Relaxed surfaces of ScZr4N5 (I4/m)

Miller indices refer to the conventional cell with roughly a = 7.3 Å, c = 4.6 Å. A slab's termination, or an adsorbate's site, needn't be the most stable one. Unless it was free, the lattice is the bulk crystal's, which may come from another functional.

A (001) slab with H2O added as an adsorbate (H2N20OSc4Zr16), relaxed in r2SCAN with the first 20 atoms held:
43
Lattice="7.2185 0 0 0 7.2185 0 0 0 21.8569" pbc="T T F"
N 5.05 0.719 6.242
N 0.719 2.168 6.242
N 3.609 3.609 6.217
N 6.499 5.05 6.242
N 2.168 6.499 6.242
Sc 0 0 6.345
Zr 2.867 1.446 6.365
Zr 5.772 2.867 6.365
Zr 1.446 4.352 6.365
Zr 4.352 5.772 6.365
N 2.898 1.469 8.439
N 5.749 2.898 8.439
N 1.469 4.32 8.439
N 4.32 5.749 8.439
N 0 0 8.472
Zr 5.064 0.721 8.612
Zr 0.721 2.154 8.612
Sc 3.609 3.609 8.578
Zr 6.498 5.064 8.612
Zr 2.154 6.498 8.612
Zr 2.894 1.455 10.749
Zr 5.758 2.878 10.749
Zr 1.455 4.327 10.742
Sc 7.209 0.007 10.781
Zr 4.329 5.768 10.753
N 5.081 0.708 10.894
N 0.711 2.136 10.896
N 3.61 3.614 10.863
N 6.507 5.078 10.891
N 2.133 6.511 10.89
Zr 5.07 0.767 13.028
Zr 0.742 2.165 12.979
Sc 3.601 3.607 13.004
Zr 6.483 5.047 12.974
Zr 2.142 6.477 12.968
N 2.888 1.448 13.108
N 5.771 2.894 13.106
N 1.441 4.328 13.106
N 4.323 5.759 13.136
N 0.006 7.216 13.105
H 4.473 6.54 14.984
O 4.775 0.163 15.405
H 3.973 0.602 15.713
